Relaxed point defects in RhTaO4 (P2/c)

Each is one defect in a periodic cell, named by the atoms that it adds and removes. Nearby atoms may have rearranged, and its site needn't be the most stable one. Unless it was free, the lattice is the bulk crystal's, which may come from another functional.

Rh in place of one O atom (O63Rh17Ta16, charge +1), loosely relaxed in r2SCAN:
96
Lattice="9.2407 -5.7001 0.0691 -9.2407 -5.7001 -0.0691 -0.0395 -5.7001 -10.1314" pbc="T T T"
Ta -4.658 -11.436 -10.156
Rh -2.354 -8.586 -10.115
Rh 2.263 -8.585 -10.104
Ta -0.062 -5.745 -10.127
O 0.952 -15.623 -9.46
O 0.977 -9.969 -9.352
O -3.661 -9.943 -9.368
O -3.391 -12.731 -9.308
O 1.24 -12.726 -9.252
O 5.581 -9.941 -9.33
O 1.247 -7.015 -9.279
O 5.812 -12.75 -9.197
O -1.183 -5.793 -8.561
O -1.304 -14.15 -8.511
O -5.754 -11.356 -8.497
O -1.113 -11.375 -8.476
O 3.504 -11.342 -8.381
O -5.961 -8.546 -8.406
O -1.204 -8.481 -8.374
O 3.387 -8.434 -8.37
Rh -0.123 -15.525 -7.746
Ta -2.344 -12.759 -7.652
Ta 2.396 -12.749 -7.636
Rh -4.672 -9.865 -7.61
Rh -0.031 -9.891 -7.601
Ta -2.351 -7.105 -7.602
Ta 2.249 -7.072 -7.585
Rh 4.598 -9.817 -7.549
O -3.552 -11.329 -6.793
O 1.155 -8.453 -6.782
O -3.504 -8.436 -6.806
O 1.023 -5.629 -6.77
O 0.981 -11.588 -6.655
O 5.715 -11.326 -6.691
O 5.779 -8.409 -6.732
Rh 0.32 -13.612 -6.171
O -5.885 -6.99 -5.984
O -1.495 -12.539 -5.864
O 3.32 -6.973 -5.928
O -1.326 -6.895 -5.919
O -5.67 -9.906 -5.819
O 3.58 -9.895 -5.787
O -1.048 -9.84 -5.827
O -0.777 -3.902 -5.842
Ta -4.631 -11.385 -5.138
Rh -2.361 -8.495 -5.08
Rh 2.321 -8.526 -5.063
Ta 4.61 -11.38 -5.041
Rh -6.859 -8.518 -5.047
Rh 6.858 -8.508 -4.973
Ta 0.067 -5.709 -5.046
Ta -0.076 -11.189 -4.918
O 1.009 -12.833 -4.262
O -3.318 -10.114 -4.256
O -3.636 -7.162 -4.304
O 1.023 -7.175 -4.326
O 1.287 -10.044 -4.194
O 5.542 -7.212 -4.233
O -3.331 -4.413 -4.227
O 1.299 -4.404 -4.182
O -1.213 -8.664 -3.368
O 3.53 -5.782 -3.374
O -5.727 -5.745 -3.436
O -1.092 -5.726 -3.423
O -1.128 -11.472 -3.345
O -5.676 -8.717 -3.269
O 3.41 -8.684 -3.315
O -1.211 -2.963 -3.341
Ta -2.354 -9.992 -2.527
Rh -0.013 -7.26 -2.546
Rh 4.586 -7.291 -2.473
Rh -4.624 -7.246 -2.529
Ta -2.317 -4.33 -2.53
Ta 2.371 -4.325 -2.524
Rh -0.008 -1.597 -2.517
Ta 2.327 -10.062 -2.448
O -3.485 -8.666 -1.764
O 1.091 -11.476 -1.697
O 1.161 -8.674 -1.745
O 5.797 -8.682 -1.654
O 1.109 -5.782 -1.674
O -3.526 -5.731 -1.68
O 1.2 -2.996 -1.73
O 5.711 -5.772 -1.64
O -1.298 -10.135 -0.896
O -5.885 -4.411 -0.891
O -1.273 -4.423 -0.859
O -5.66 -7.209 -0.766
O -1.038 -7.216 -0.787
O 3.316 -4.464 -0.785
O -1.024 -1.541 -0.77
O 3.58 -7.215 -0.684
Rh -2.344 -8.584 -0.06
Rh 2.273 -8.577 -0.009
Ta 0.023 -5.743 -0.048
Ta 4.651 -5.74 -0.012

Rh in place of one O atom (O63Rh17Ta16, charge +3), loosely relaxed in r2SCAN:
96
Lattice="9.2407 -5.7001 0.0691 -9.2407 -5.7001 -0.0691 -0.0395 -5.7001 -10.1314" pbc="T T T"
Rh 2.22 -14.268 -10.08
Rh -2.351 -8.576 -10.129
O 0.936 -15.627 -9.355
O -3.42 -12.727 -9.355
O -3.675 -9.921 -9.384
O 0.984 -9.947 -9.346
O 5.571 -9.938 -9.338
O 1.247 -7.004 -9.294
O 1.204 -12.744 -9.168
O 5.83 -12.726 -9.236
O -5.724 -11.344 -8.481
O -1.11 -11.348 -8.462
O -1.141 -5.704 -8.54
O -1.281 -14.164 -8.422
O 3.56 -11.326 -8.42
O -1.229 -8.445 -8.386
O 3.376 -8.43 -8.376
O -5.993 -8.509 -8.334
Ta -2.375 -12.732 -7.769
Rh -0.16 -15.578 -7.628
Ta 2.444 -12.6 -7.633
Rh -4.647 -9.836 -7.612
Rh -0.026 -9.839 -7.61
Rh 4.616 -9.789 -7.56
Ta -2.382 -7.063 -7.65
Ta 2.247 -7.063 -7.62
O -3.465 -11.327 -6.767
O -3.499 -8.395 -6.795
O 1.158 -8.425 -6.762
O 1.072 -11.407 -6.745
O 5.73 -11.303 -6.684
O 5.727 -8.342 -6.739
O 0.997 -5.651 -6.734
O -1.224 -12.795 -5.965
O 3.387 -12.634 -5.923
O -1.322 -6.991 -5.937
O 3.304 -6.972 -5.931
O -1.172 -4.245 -5.904
O -5.658 -9.888 -5.846
O -1.105 -9.856 -5.843
O 3.612 -9.883 -5.794
Rh 0.056 -14.254 -5.32
Ta -4.651 -11.388 -5.184
Ta -0.042 -11.216 -5.125
Rh -6.763 -8.468 -5.079
Rh -2.376 -8.512 -5.073
Rh 2.336 -8.547 -5.065
Ta 4.643 -11.35 -5.007
Rh 6.735 -8.514 -5.005
Ta -0.001 -5.864 -5.049
O 1.058 -12.851 -4.294
O -3.362 -10.11 -4.253
O 1.045 -7.216 -4.29
O -3.606 -7.149 -4.294
O 1.215 -4.274 -4.292
O 1.283 -10.09 -4.232
O 5.553 -7.158 -4.211
O 5.852 -10.065 -4.094
O -1.058 -11.466 -3.455
O -1.165 -8.651 -3.386
O -5.714 -5.762 -3.417
O 3.49 -5.76 -3.408
O -1.079 -5.706 -3.399
O -5.642 -8.716 -3.293
O 3.428 -8.673 -3.311
O -1.256 -2.948 -3.347
Ta -2.284 -10.011 -2.623
Ta 2.314 -10.036 -2.52
Rh -4.588 -7.265 -2.523
Rh -0.002 -7.259 -2.515
Rh 4.576 -7.268 -2.475
Ta -2.327 -4.33 -2.466
Ta 2.374 -4.32 -2.529
Rh 0 -1.564 -2.52
O -3.4 -8.684 -1.77
O 1.203 -2.979 -1.757
O 1.108 -11.469 -1.699
O 1.174 -8.678 -1.711
O 5.784 -8.655 -1.657
O 1.126 -5.764 -1.666
O 5.758 -5.78 -1.689
O -3.518 -5.731 -1.677
O -1.296 -10.127 -0.913
O -5.94 -4.396 -0.9
O -5.663 -7.204 -0.781
O -1.023 -7.213 -0.752
O -1.254 -4.418 -0.835
O 3.329 -4.433 -0.839
O -1.03 -1.515 -0.765
O 3.56 -7.202 -0.663
Ta -0.001 -11.404 -0.053
Ta -4.685 -5.687 -0.062
Ta 4.693 -5.724 -0.108
Rh -2.326 -8.586 -0.046
Ta 0.051 -5.745 -0.035
Rh 2.303 -2.872 0.011

Rh in place of one O atom (O63Rh17Ta16, charge +5, atomic moments summing to 1.9 μB), loosely relaxed in r2SCAN:
96
Lattice="9.2407 -5.7001 0.0691 -9.2407 -5.7001 -0.0691 -0.0395 -5.7001 -10.1314" pbc="T T T"
Ta -4.726 -11.383 -10.162
Rh 2.218 -14.261 -10.078
Ta -0.024 -11.431 -10.12
Rh -2.357 -8.571 -10.138
O -3.665 -9.908 -9.387
O 0.994 -9.932 -9.359
O 0.942 -15.601 -9.347
O -3.398 -12.719 -9.328
O 5.584 -9.92 -9.35
O 1.255 -6.991 -9.291
O 1.193 -12.747 -9.161
O 5.836 -12.716 -9.241
O -5.741 -11.316 -8.477
O 3.57 -11.264 -8.465
O -1.134 -5.684 -8.543
O -1.313 -14.162 -8.43
O -1.122 -11.341 -8.444
O -1.237 -8.438 -8.403
O 3.377 -8.398 -8.38
O -6.013 -8.466 -8.332
Rh -0.156 -15.548 -7.661
Ta -2.411 -12.687 -7.706
Ta 2.459 -12.504 -7.672
Rh -4.661 -9.801 -7.618
Rh -0.024 -9.82 -7.615
Rh 4.623 -9.763 -7.575
Ta -2.375 -7.052 -7.647
Ta 2.244 -7.041 -7.598
O 1.077 -11.384 -6.752
O -3.512 -11.315 -6.752
O -3.502 -8.381 -6.8
O 1.155 -8.411 -6.764
O 5.709 -11.297 -6.703
O 5.751 -8.362 -6.733
O 0.97 -5.618 -6.743
O -1.183 -12.819 -5.96
O -5.895 -6.979 -6.005
O -5.665 -9.906 -5.885
O -1.328 -7.001 -5.937
O 3.311 -6.967 -5.922
O -1.136 -4.251 -5.924
O -1.099 -9.862 -5.848
O 3.609 -9.9 -5.818
Rh 0.091 -14.284 -5.282
Ta -0.031 -11.207 -5.114
Rh 2.344 -8.56 -5.074
Rh -6.74 -8.527 -5.07
Rh -2.381 -8.522 -5.081
Ta 4.636 -11.368 -5.024
Rh 6.769 -8.543 -5.005
Ta 0 -5.898 -5.033
Ta 4.588 -5.716 -5.027
O 1.077 -12.867 -4.276
O -3.629 -7.173 -4.311
O 1.062 -7.237 -4.29
O 1.221 -4.312 -4.263
O -3.382 -10.103 -4.244
O 1.297 -10.098 -4.23
O 5.581 -7.194 -4.232
O 5.86 -10.089 -4.116
O -1.061 -11.471 -3.461
O -1.156 -8.655 -3.398
O -5.715 -5.78 -3.428
O 3.467 -5.756 -3.386
O -1.084 -5.727 -3.401
O -5.697 -8.709 -3.305
O 3.44 -8.688 -3.327
O -1.248 -2.978 -3.349
Ta -2.263 -10.003 -2.623
Ta 2.333 -10.045 -2.517
Rh -4.612 -7.283 -2.541
Rh 0.005 -7.273 -2.515
Rh 4.581 -7.284 -2.48
Ta -2.345 -4.368 -2.467
Ta 2.312 -4.351 -2.451
Rh -0.006 -1.566 -2.519
O -3.39 -8.672 -1.768
O 1.105 -11.471 -1.705
O 1.193 -8.68 -1.712
O 5.788 -8.666 -1.671
O -3.541 -5.757 -1.682
O 5.771 -5.788 -1.714
O 1.189 -2.967 -1.746
O 1.105 -5.772 -1.644
O -1.288 -10.122 -0.91
O -5.936 -4.391 -0.89
O -5.648 -7.196 -0.788
O -1.02 -7.209 -0.765
O -1.27 -4.423 -0.834
O 3.352 -4.419 -0.832
O -1.042 -1.515 -0.77
O 3.564 -7.202 -0.674
Ta 0.002 -11.428 -0.067
Ta 4.727 -5.723 -0.129
Rh -2.315 -8.58 -0.04
Rh 2.312 -2.857 0.016

Rh in place of one O atom (O63Rh17Ta16, charge -1), loosely relaxed in r2SCAN:
96
Lattice="9.2407 -5.7001 0.0691 -9.2407 -5.7001 -0.0691 -0.0395 -5.7001 -10.1314" pbc="T T T"
Rh 2.236 -14.264 -10.107
Ta 9.166 -11.416 -10.054
O 0.94 -15.603 -9.396
O -3.685 -9.915 -9.393
O 0.953 -9.91 -9.38
O -3.409 -12.706 -9.348
O 1.237 -12.694 -9.254
O 5.591 -9.937 -9.337
O 1.246 -7.004 -9.291
O 5.787 -12.768 -9.22
O -1.206 -5.829 -8.58
O -1.287 -14.156 -8.451
O -5.717 -11.351 -8.519
O -1.071 -11.357 -8.456
O 3.527 -11.361 -8.388
O -6 -8.507 -8.357
O -1.3 -8.494 -8.411
O 3.394 -8.456 -8.378
Rh -0.132 -15.548 -7.669
Ta -2.361 -12.74 -7.73
Rh -4.674 -9.837 -7.618
Rh -0.016 -9.789 -7.62
Rh 4.605 -9.83 -7.555
Ta -2.39 -7.108 -7.627
Ta 2.3 -7.055 -7.64
Ta 2.22 -12.76 -7.531
O -3.525 -11.324 -6.799
O 1.27 -11.062 -6.752
O -3.521 -8.429 -6.773
O 1.144 -8.363 -6.785
O 1.08 -5.632 -6.789
O 5.715 -11.331 -6.683
O 5.769 -8.38 -6.736
Rh 0.52 -13.747 -6.136
O -1.39 -12.677 -5.962
O -5.878 -6.997 -5.954
O -1.312 -6.993 -5.961
O -1.059 -9.893 -5.85
O 3.316 -6.993 -5.931
O -5.628 -9.942 -5.821
O 3.611 -9.887 -5.759
O -1.111 -4.228 -5.839
Ta -4.611 -11.443 -5.151
Ta 0.043 -11.332 -5.21
Ta 0.011 -5.695 -5.156
Rh -2.337 -8.542 -5.075
Rh 2.292 -8.533 -5.056
Ta 4.599 -11.403 -5.038
Rh -6.756 -8.575 -4.991
Rh 6.86 -8.55 -5.004
O 1.072 -12.846 -4.278
O -3.337 -10.135 -4.252
O -3.595 -7.171 -4.294
O 0.975 -7.18 -4.312
O 1.269 -10.093 -4.209
O 5.612 -7.194 -4.232
O 1.293 -4.426 -4.218
O 5.881 -10.113 -4.142
O -1.031 -11.446 -3.459
O -1.181 -8.682 -3.359
O -5.685 -5.765 -3.397
O 3.538 -5.79 -3.395
O -1.062 -5.749 -3.428
O -1.154 -2.965 -3.389
O 3.414 -8.682 -3.314
O -5.577 -8.747 -3.196
Ta -2.28 -10.095 -2.601
Ta -2.257 -4.323 -2.593
Ta 2.378 -4.322 -2.579
Rh 0.014 -1.569 -2.554
Ta 2.282 -10.058 -2.531
Rh -4.54 -7.267 -2.5
Rh -0.004 -7.268 -2.541
Rh 4.609 -7.288 -2.483
O -3.385 -8.706 -1.766
O 1.228 -2.981 -1.758
O 1.094 -11.466 -1.681
O 1.181 -8.681 -1.725
O 5.828 -8.682 -1.71
O 1.132 -5.771 -1.683
O -3.461 -5.715 -1.688
O 5.718 -5.774 -1.624
O -1.293 -10.125 -0.891
O -5.924 -4.406 -0.911
O -1.262 -4.414 -0.88
O -5.638 -7.213 -0.767
O -1.029 -7.207 -0.755
O 3.298 -4.462 -0.798
O -1.012 -1.517 -0.802
O 3.587 -7.216 -0.71
Ta -4.631 -5.683 -0.121
Ta 0.038 -5.724 -0.075
Rh -2.328 -8.578 -0.044
Ta 4.588 -5.726 0.034
Rh -2.327 -2.873 -0.034
Rh 2.307 -2.875 0.005

Rh in place of one O atom (O63Rh17Ta16, charge +2, atomic moments summing to 1 μB), loosely relaxed in r2SCAN:
96
Lattice="9.2407 -5.7001 0.0691 -9.2407 -5.7001 -0.0691 -0.0395 -5.7001 -10.1314" pbc="T T T"
Ta -4.675 -11.43 -10.151
Rh -2.357 -8.593 -10.112
Rh 2.263 -8.586 -10.107
O 0.945 -15.643 -9.432
O -3.667 -9.938 -9.362
O -3.407 -12.736 -9.315
O 0.983 -9.976 -9.349
O 5.584 -9.948 -9.324
O 1.247 -7.015 -9.285
O 1.222 -12.737 -9.216
O 5.826 -12.737 -9.209
O -1.163 -5.74 -8.569
O -1.28 -14.148 -8.455
O -1.121 -11.374 -8.472
O -5.754 -11.344 -8.488
O 3.532 -11.311 -8.4
O -5.965 -8.515 -8.384
O -1.196 -8.468 -8.377
O 3.395 -8.431 -8.377
Rh -0.071 -15.564 -7.693
Ta -2.382 -12.736 -7.674
Ta 2.435 -12.67 -7.653
Rh -0.033 -9.888 -7.611
Rh -4.674 -9.844 -7.602
Ta -2.341 -7.083 -7.621
Ta 2.254 -7.079 -7.593
Rh 4.615 -9.802 -7.547
O -3.548 -11.32 -6.791
O 1.16 -8.455 -6.785
O -3.5 -8.408 -6.813
O 1.027 -5.641 -6.754
O 0.958 -11.622 -6.665
O 5.721 -11.317 -6.692
O 5.769 -8.387 -6.72
Rh 0.268 -13.658 -6.204
O -5.905 -6.987 -5.977
O -1.474 -12.558 -5.861
O 3.32 -6.97 -5.931
O -1.327 -6.89 -5.923
O -5.675 -9.898 -5.816
O 3.584 -9.893 -5.792
O -1.058 -9.823 -5.844
O -0.797 -3.939 -5.808
Ta -4.647 -11.379 -5.129
Rh -6.892 -8.523 -5.055
Rh -2.369 -8.484 -5.089
Rh 2.331 -8.528 -5.068
Ta 4.613 -11.378 -5.046
Rh 6.843 -8.508 -4.962
Ta 0.054 -5.74 -5.013
Ta -0.078 -11.152 -4.939
O 0.954 -12.87 -4.307
O -3.32 -10.107 -4.262
O -3.64 -7.161 -4.302
O 1.032 -7.191 -4.311
O 1.297 -10.048 -4.203
O 5.541 -7.207 -4.23
O -3.336 -4.417 -4.219
O 1.298 -4.413 -4.181
O -1.112 -11.469 -3.363
O -1.196 -8.666 -3.385
O -5.729 -5.754 -3.437
O 3.53 -5.785 -3.371
O -1.094 -5.743 -3.4
O -5.692 -8.709 -3.291
O 3.419 -8.686 -3.32
O -1.227 -2.971 -3.336
Ta -2.341 -9.978 -2.548
Rh -4.626 -7.252 -2.527
Rh -0.002 -7.273 -2.532
Rh 4.588 -7.294 -2.469
Ta -2.33 -4.34 -2.519
Ta 2.365 -4.322 -2.523
Rh -0.018 -1.608 -2.534
Ta 2.347 -10.059 -2.448
O -3.465 -8.666 -1.755
O 1.097 -11.483 -1.719
O 1.17 -8.686 -1.731
O 1.12 -5.794 -1.659
O 5.74 -5.782 -1.669
O -3.54 -5.736 -1.675
O 1.19 -3.001 -1.732
O 5.788 -8.69 -1.643
O -1.297 -10.132 -0.901
O -5.893 -4.403 -0.88
O -5.667 -7.204 -0.771
O -1.029 -7.231 -0.771
O 3.329 -4.458 -0.796
O -1.279 -4.433 -0.849
O -1.028 -1.55 -0.769
O 3.573 -7.216 -0.669
Ta 4.679 -5.738 -0.066
Rh -2.332 -8.587 -0.036
Rh 2.266 -8.575 0.018
Ta 0.02 -5.748 -0.05
Ta -0.011 -0.058 -0.046

Rh in place of one O atom (O63Rh17Ta16, charge +4, atomic moments summing to 1 μB), loosely relaxed in r2SCAN:
96
Lattice="9.2407 -5.7001 0.0691 -9.2407 -5.7001 -0.0691 -0.0395 -5.7001 -10.1314" pbc="T T T"
Rh 2.222 -14.262 -10.077
Rh -2.355 -8.577 -10.134
O 0.934 -15.622 -9.358
O -3.678 -9.919 -9.379
O -3.416 -12.724 -9.346
O 0.986 -9.947 -9.347
O 5.578 -9.933 -9.339
O 1.245 -7.002 -9.292
O 1.192 -12.747 -9.169
O 5.837 -12.72 -9.242
O -5.728 -11.329 -8.475
O -1.11 -11.343 -8.451
O 3.571 -11.278 -8.455
O -1.128 -5.691 -8.53
O -1.283 -14.162 -8.423
O -1.229 -8.447 -8.392
O 3.382 -8.413 -8.375
O -6 -8.479 -8.322
Ta -2.374 -12.731 -7.762
Ta 2.454 -12.527 -7.683
Ta -2.369 -7.062 -7.661
Rh -0.151 -15.573 -7.633
Rh -4.654 -9.816 -7.609
Rh -0.021 -9.832 -7.608
Rh 4.626 -9.771 -7.566
Ta 2.243 -7.054 -7.62
O -3.474 -11.321 -6.764
O -3.5 -8.384 -6.795
O 1.16 -8.418 -6.759
O 1.081 -11.395 -6.745
O 5.723 -11.304 -6.698
O 5.74 -8.341 -6.723
O 0.997 -5.641 -6.726
O -1.193 -12.807 -5.955
O 3.344 -12.664 -5.936
O -5.673 -9.892 -5.865
O -1.33 -6.998 -5.937
O 3.306 -6.967 -5.925
O -1.147 -4.247 -5.902
O -1.104 -9.854 -5.84
O 3.605 -9.886 -5.803
Rh 0.072 -14.272 -5.266
Ta -4.638 -11.41 -5.17
Ta -0.038 -11.206 -5.118
Rh -6.758 -8.506 -5.078
Rh -2.385 -8.514 -5.075
Rh 2.338 -8.55 -5.066
Ta 4.637 -11.356 -5.037
Rh 6.763 -8.524 -5.001
Ta -0.004 -5.891 -5.045
O 1.071 -12.856 -4.273
O -3.384 -10.102 -4.251
O -3.635 -7.162 -4.304
O 1.053 -7.227 -4.283
O 1.213 -4.3 -4.263
O 1.29 -10.091 -4.229
O 5.563 -7.175 -4.22
O 5.855 -10.079 -4.114
O -1.055 -11.465 -3.454
O -1.163 -8.648 -3.392
O -5.712 -5.766 -3.429
O -1.081 -5.717 -3.399
O 3.493 -5.745 -3.398
O -5.696 -8.696 -3.309
O 3.435 -8.676 -3.317
O -1.253 -2.962 -3.336
Ta -2.28 -10 -2.627
Ta 2.326 -10.036 -2.52
Rh -4.618 -7.272 -2.54
Rh 0.001 -7.267 -2.513
Rh 4.581 -7.272 -2.478
Ta -2.342 -4.354 -2.472
Ta 2.343 -4.357 -2.483
Rh 0.001 -1.565 -2.509
O -3.41 -8.682 -1.777
O 1.114 -11.473 -1.699
O 1.184 -8.681 -1.709
O 5.784 -8.665 -1.665
O -3.533 -5.755 -1.683
O 1.123 -5.774 -1.653
O 5.774 -5.789 -1.71
O 1.199 -2.981 -1.747
O -1.301 -10.126 -0.915
O -5.937 -4.392 -0.895
O -5.665 -7.2 -0.782
O -1.026 -7.212 -0.754
O -1.268 -4.426 -0.838
O 3.345 -4.422 -0.838
O -1.036 -1.514 -0.759
O 3.569 -7.194 -0.664
Ta 0.002 -11.401 -0.065
Ta -4.69 -5.686 -0.05
Ta 4.723 -5.72 -0.129
Rh -2.327 -8.583 -0.049
Ta 0.024 -5.741 -0.021
Rh 2.305 -2.868 0.017

Rh in place of one Ta atom (O64Rh17Ta15, charge -2), loosely relaxed in r2SCAN:
96
Lattice="9.2407 -5.7001 0.0691 -9.2407 -5.7001 -0.0691 -0.0395 -5.7001 -10.1314" pbc="T T T"
Ta -4.638 -11.415 -10.151
Ta 0.029 -11.469 -10.097
Ta 4.518 -11.399 -10.057
Rh 2.266 -8.557 -10.112
Ta -0.046 -5.694 -10.107
O 1 -15.608 -9.37
O -3.654 -9.906 -9.406
O 0.976 -9.919 -9.364
O 5.599 -9.913 -9.354
O -3.361 -12.701 -9.283
O 1.268 -12.737 -9.323
O 1.239 -6.998 -9.254
O 5.881 -12.682 -9.249
O -5.767 -11.335 -8.504
O -1.119 -11.345 -8.457
O -5.798 -8.353 -8.546
O -1.202 -14.106 -8.414
O 3.498 -11.327 -8.447
O -1.229 -8.435 -8.413
O 3.403 -8.427 -8.379
O -1.11 -5.635 -8.449
Rh -4.711 -9.78 -7.65
Rh 0.03 -15.481 -7.581
Ta -2.319 -12.766 -7.59
Rh 2.28 -12.709 -7.583
Rh -0.027 -9.841 -7.589
Rh 4.588 -9.841 -7.573
Ta -2.36 -7.064 -7.643
Ta 2.28 -7.066 -7.582
O -3.569 -11.333 -6.783
O -3.478 -8.404 -6.817
O 1.156 -8.425 -6.784
O 1.116 -14.052 -6.684
O 1.064 -11.325 -6.714
O 5.679 -11.345 -6.705
O 5.786 -8.431 -6.749
O 1.086 -5.636 -6.727
O -1.321 -6.999 -5.95
O -1.324 -12.678 -5.914
O -5.681 -9.905 -5.861
O -5.949 -7.035 -5.91
O 3.32 -6.996 -5.91
O -1.04 -9.912 -5.808
O 3.584 -9.917 -5.798
O -1.027 -4.204 -5.825
Ta -4.633 -11.391 -5.128
Ta 0.042 -11.396 -5.106
Rh -6.972 -8.557 -5.113
Rh -2.338 -8.552 -5.081
Rh 2.293 -8.555 -5.051
Ta -4.71 -5.768 -5.135
Ta -0.044 -5.713 -5.081
Rh 6.906 -8.559 -5.005
O 0.986 -12.883 -4.268
O -3.622 -7.191 -4.325
O 0.986 -7.201 -4.324
O 5.612 -7.188 -4.291
O -3.359 -10.111 -4.232
O 1.285 -10.11 -4.179
O -3.358 -4.433 -4.222
O 1.228 -4.433 -4.193
O -1.096 -11.461 -3.386
O -5.796 -8.68 -3.359
O -1.213 -8.69 -3.356
O -5.717 -5.757 -3.415
O -1.12 -5.768 -3.417
O 3.511 -5.759 -3.387
O 3.416 -8.676 -3.319
O -1.199 -2.972 -3.342
Rh -4.618 -7.277 -2.551
Ta 2.292 -4.327 -2.552
Ta -2.32 -10.086 -2.55
Ta 2.309 -10.026 -2.478
Rh -0.024 -7.277 -2.55
Rh 4.615 -7.265 -2.516
Ta -2.321 -4.339 -2.549
Rh -0.016 -1.565 -2.515
O -3.428 -8.69 -1.745
O 1.153 -8.68 -1.742
O 5.798 -8.672 -1.69
O -3.522 -5.768 -1.683
O 1.075 -5.757 -1.686
O 1.183 -2.977 -1.713
O 1.09 -11.46 -1.645
O 5.697 -5.762 -1.644
O -1.282 -10.112 -0.867
O -5.869 -4.433 -0.907
O -1.282 -4.434 -0.877
O 3.315 -4.411 -0.852
O -5.63 -7.202 -0.776
O -1.02 -7.193 -0.774
O 3.611 -7.184 -0.763
O -1.014 -1.49 -0.74
Rh -2.304 -8.554 -0.018
Rh 2.329 -8.559 0.013
Rh -2.307 -2.861 -0.026

Rh in place of one Ta atom (O64Rh17Ta15, charge -1, atomic moments summing to 1 μB), loosely relaxed in r2SCAN:
96
Lattice="9.2407 -5.7001 0.0691 -9.2407 -5.7001 -0.0691 -0.0395 -5.7001 -10.1314" pbc="T T T"
Ta 0.013 -11.463 -10.09
Ta 4.53 -11.387 -10.06
Rh 2.262 -8.556 -10.105
O 0.991 -15.607 -9.372
O -3.667 -9.905 -9.396
O 0.977 -9.92 -9.361
O 5.601 -9.909 -9.353
O -3.361 -12.697 -9.292
O 1.259 -12.745 -9.315
O 1.241 -6.993 -9.257
O 5.865 -12.687 -9.234
O -5.754 -11.325 -8.505
O -1.123 -11.343 -8.451
O -5.876 -8.403 -8.504
O -1.212 -14.1 -8.409
O 3.478 -11.328 -8.442
O -1.22 -8.435 -8.412
O 3.4 -8.422 -8.376
O -1.093 -5.617 -8.449
Rh 0.023 -15.472 -7.588
Ta -2.342 -12.757 -7.592
Rh 2.279 -12.726 -7.581
Rh -4.703 -9.772 -7.643
Rh -0.021 -9.841 -7.589
Rh 4.582 -9.841 -7.573
Ta -2.338 -7.057 -7.643
Ta 2.281 -7.051 -7.583
O -3.59 -11.315 -6.783
O -3.468 -8.399 -6.822
O 1.16 -8.419 -6.786
O 5.779 -8.43 -6.75
O 1.184 -14.094 -6.72
O 1.085 -11.326 -6.72
O 5.683 -11.344 -6.712
O 1.075 -5.626 -6.727
O -1.311 -12.682 -5.929
O -5.672 -9.906 -5.859
O -5.941 -7.043 -5.916
O -1.322 -6.996 -5.942
O 3.317 -6.991 -5.907
O -1.041 -9.908 -5.81
O 3.584 -9.918 -5.8
O -1.015 -4.203 -5.833
Ta 0.03 -11.386 -5.105
Rh -6.966 -8.556 -5.107
Rh -2.34 -8.551 -5.081
Rh 2.297 -8.554 -5.057
Ta -4.693 -5.761 -5.144
Ta -0.04 -5.719 -5.066
Rh 6.914 -8.561 -5.013
Ta 4.6 -5.702 -5.027
O 0.983 -12.885 -4.276
O -3.627 -7.195 -4.323
O 0.996 -7.203 -4.326
O 5.623 -7.194 -4.294
O -3.361 -10.111 -4.229
O 1.283 -10.108 -4.189
O -3.349 -4.433 -4.228
O 1.235 -4.429 -4.185
O -1.093 -11.461 -3.394
O -5.816 -8.679 -3.365
O -1.21 -8.689 -3.356
O -5.712 -5.761 -3.424
O -1.116 -5.772 -3.408
O 3.502 -5.759 -3.373
O 3.426 -8.675 -3.328
O -1.198 -2.973 -3.347
Ta -2.32 -10.075 -2.55
Rh -4.624 -7.281 -2.554
Ta -2.319 -4.337 -2.55
Ta 2.324 -10.031 -2.503
Rh -0.016 -7.281 -2.546
Rh 4.616 -7.265 -2.511
Ta 2.277 -4.33 -2.529
Rh -0.016 -1.565 -2.52
O 1.097 -11.459 -1.658
O -3.43 -8.689 -1.744
O 1.178 -8.678 -1.734
O 5.797 -8.674 -1.685
O -3.523 -5.771 -1.693
O 1.071 -5.76 -1.676
O 1.174 -2.975 -1.704
O 5.694 -5.762 -1.636
O -1.281 -10.111 -0.87
O -5.877 -4.428 -0.916
O -1.29 -4.433 -0.871
O -5.64 -7.204 -0.774
O -1.014 -7.197 -0.775
O 3.614 -7.185 -0.755
O 3.316 -4.408 -0.842
O -1.026 -1.495 -0.737
Rh -2.302 -8.552 -0.019
Rh 2.324 -8.557 0.009
Ta -4.602 -5.722 -0.039
Rh -2.316 -2.863 -0.019
Ta -0.001 -0.004 -0.006
